Relaxed surfaces of Ni2Cu3 (P-3m1)

Miller indices refer to the conventional cell with roughly a = 2.5 Å, c = 10.2 Å. A slab's termination, or an adsorbate's site, needn't be the most stable one. Unless it was free, the lattice is the bulk crystal's, which may come from another functional.

A (0001) slab (6 Cu and 4 Ni atoms), relaxed in r2SCAN:
10
Lattice="2.4873 0 0 -1.2437 2.1541 0 0 0 32.5199" pbc="T T F"
Cu 0 1.436 7.082
Ni 1.244 0.718 9.098
Cu 0 0 11.14
Ni 0 1.436 13.173
Cu 1.244 0.718 15.213
Cu 0 1.436 17.306
Ni 1.244 0.718 19.347
Cu 0 0 21.38
Ni 0 1.436 23.422
Cu 1.244 0.718 25.438

A (01-11) slab (30 Cu and 20 Ni atoms), relaxed in r2SCAN:
50
Lattice="2.4873 0 0 0 20.9225 0 0 0 23.7056" pbc="T T F"
Cu 0 6.72 7.143
Cu 1.244 17.181 7.143
Ni 1.244 8.84 7.462
Ni 0 19.301 7.462
Cu 1.244 0.497 7.622
Cu 0 10.959 7.622
Ni 0 2.62 7.983
Ni 1.244 13.081 7.983
Cu 1.244 4.743 8.074
Cu 0 15.204 8.074
Cu 1.244 7.056 9.22
Cu 0 17.517 9.22
Ni 0 9.209 9.497
Ni 1.244 19.67 9.497
Cu 0 0.878 9.747
Cu 1.244 11.34 9.747
Ni 1.244 3.027 10.01
Ni 0 13.488 10.01
Cu 0 5.152 10.26
Cu 1.244 15.613 10.26
Cu 0 7.513 11.319
Cu 1.244 17.974 11.319
Ni 1.244 9.655 11.596
Ni 0 20.116 11.596
Cu 1.244 1.331 11.853
Cu 0 11.792 11.853
Ni 0 3.468 12.11
Ni 1.244 13.929 12.11
Cu 1.244 5.609 12.386
Cu 0 16.071 12.386
Cu 1.244 7.971 13.446
Cu 0 18.432 13.446
Ni 0 10.096 13.696
Ni 1.244 20.557 13.696
Cu 0 1.783 13.959
Cu 1.244 12.244 13.959
Ni 1.244 3.914 14.209
Ni 0 14.375 14.209
Cu 0 6.067 14.486
Cu 1.244 16.528 14.486
Cu 0 8.379 15.632
Cu 1.244 18.841 15.632
Ni 0 0.042 15.723
Ni 1.244 10.503 15.723
Cu 1.244 2.164 16.083
Cu 0 12.625 16.083
Ni 0 4.283 16.244
Ni 1.244 14.744 16.244
Cu 1.244 6.403 16.562
Cu 0 16.864 16.562

A (01-12) slab (36 Cu and 24 Ni atoms), relaxed in r2SCAN:
60
Lattice="2.4873 0 0 0 22.2133 0 0 0 24.5785" pbc="T T F"
Cu 0 5.992 7.067
Cu 0 17.099 7.067
Cu 0 1.706 7.302
Ni 1.244 3.876 7.267
Cu 0 12.812 7.302
Ni 1.244 14.983 7.267
Cu 0 8.497 7.528
Ni 1.244 10.681 7.523
Cu 0 19.603 7.528
Ni 1.244 21.788 7.523
Cu 1.244 6.843 9.014
Cu 1.244 17.949 9.014
Ni 0 4.667 9.195
Ni 0 15.774 9.195
Cu 1.244 2.497 9.316
Cu 1.244 13.604 9.316
Ni 0 0.352 9.454
Ni 0 11.459 9.454
Cu 1.244 9.289 9.557
Cu 1.244 20.395 9.557
Cu 0 7.653 11.029
Cu 0 18.76 11.029
Ni 1.244 5.507 11.163
Ni 1.244 16.614 11.163
Cu 0 3.344 11.3
Cu 0 14.45 11.3
Ni 1.244 1.186 11.433
Ni 1.244 12.293 11.433
Cu 0 10.134 11.552
Cu 0 21.24 11.552
Cu 1.244 8.493 13.026
Cu 1.244 19.6 13.026
Ni 0 6.334 13.145
Ni 0 17.44 13.145
Cu 1.244 4.176 13.279
Cu 1.244 15.283 13.279
Ni 0 2.013 13.416
Ni 0 13.12 13.416
Cu 1.244 10.973 13.549
Cu 1.244 22.08 13.549
Cu 0 9.338 15.022
Cu 0 20.445 15.022
Ni 1.244 7.168 15.124
Ni 1.244 18.275 15.124
Cu 0 5.023 15.263
Cu 0 16.129 15.263
Ni 1.244 2.853 15.383
Ni 1.244 13.959 15.383
Cu 0 0.677 15.565
Cu 0 11.784 15.565
Ni 0 7.946 17.055
Cu 1.244 10.13 17.05
Ni 0 19.052 17.055
Cu 1.244 21.237 17.05
Ni 0 3.644 17.311
Cu 1.244 5.814 17.276
Ni 0 14.75 17.311
Cu 1.244 16.921 17.276
Cu 1.244 1.528 17.512
Cu 1.244 12.634 17.512

A (10-10) slab (30 Cu and 20 Ni atoms), relaxed in r2SCAN:
50
Lattice="2.4873 0 0 0 20.4741 0 0 0 26.3465" pbc="T T F"
Ni 0 18.544 7.308
Cu 1.244 0.101 7.835
Cu 0 16.393 8.491
Ni 0 2.077 8.632
Cu 0 6.237 8.579
Cu 1.244 4.125 9.121
Cu 1.244 14.341 9.211
Ni 1.244 8.247 9.305
Ni 1.244 18.425 9.313
Cu 0 10.291 9.864
Cu 0 20.468 9.998
Ni 1.244 12.29 10.619
Ni 1.244 2.04 10.69
Cu 1.244 6.147 10.683
Cu 1.244 16.401 10.67
Cu 0 4.069 11.344
Cu 0 14.308 11.347
Ni 0 8.201 11.373
Ni 0 18.44 11.458
Cu 1.244 10.24 12.03
Cu 1.244 0 12.155
Ni 0 12.274 12.743
Ni 0 2.036 12.833
Cu 0 6.161 12.829
Cu 0 16.396 12.833
Cu 1.244 4.076 13.517
Ni 1.244 8.202 13.513
Cu 1.244 14.315 13.513
Ni 1.244 18.437 13.603
Cu 0 10.237 14.191
Cu 0 20.471 14.317
Ni 1.244 12.271 14.889
Ni 1.244 2.036 14.974
Cu 1.244 6.168 15.002
Cu 1.244 16.403 14.999
Cu 0 4.09 15.663
Ni 0 8.197 15.656
Cu 0 14.31 15.677
Ni 0 18.422 15.727
Cu 1.244 10.244 16.349
Cu 1.244 20.42 16.482
Ni 0 1.99 17.041
Ni 0 12.286 17.034
Cu 0 16.371 17.135
Cu 0 6.112 17.226
Ni 1.244 8.16 17.715
Cu 1.244 4 17.767
Cu 1.244 14.318 17.855
Cu 0 10.136 18.512
Ni 1.244 12.167 19.039
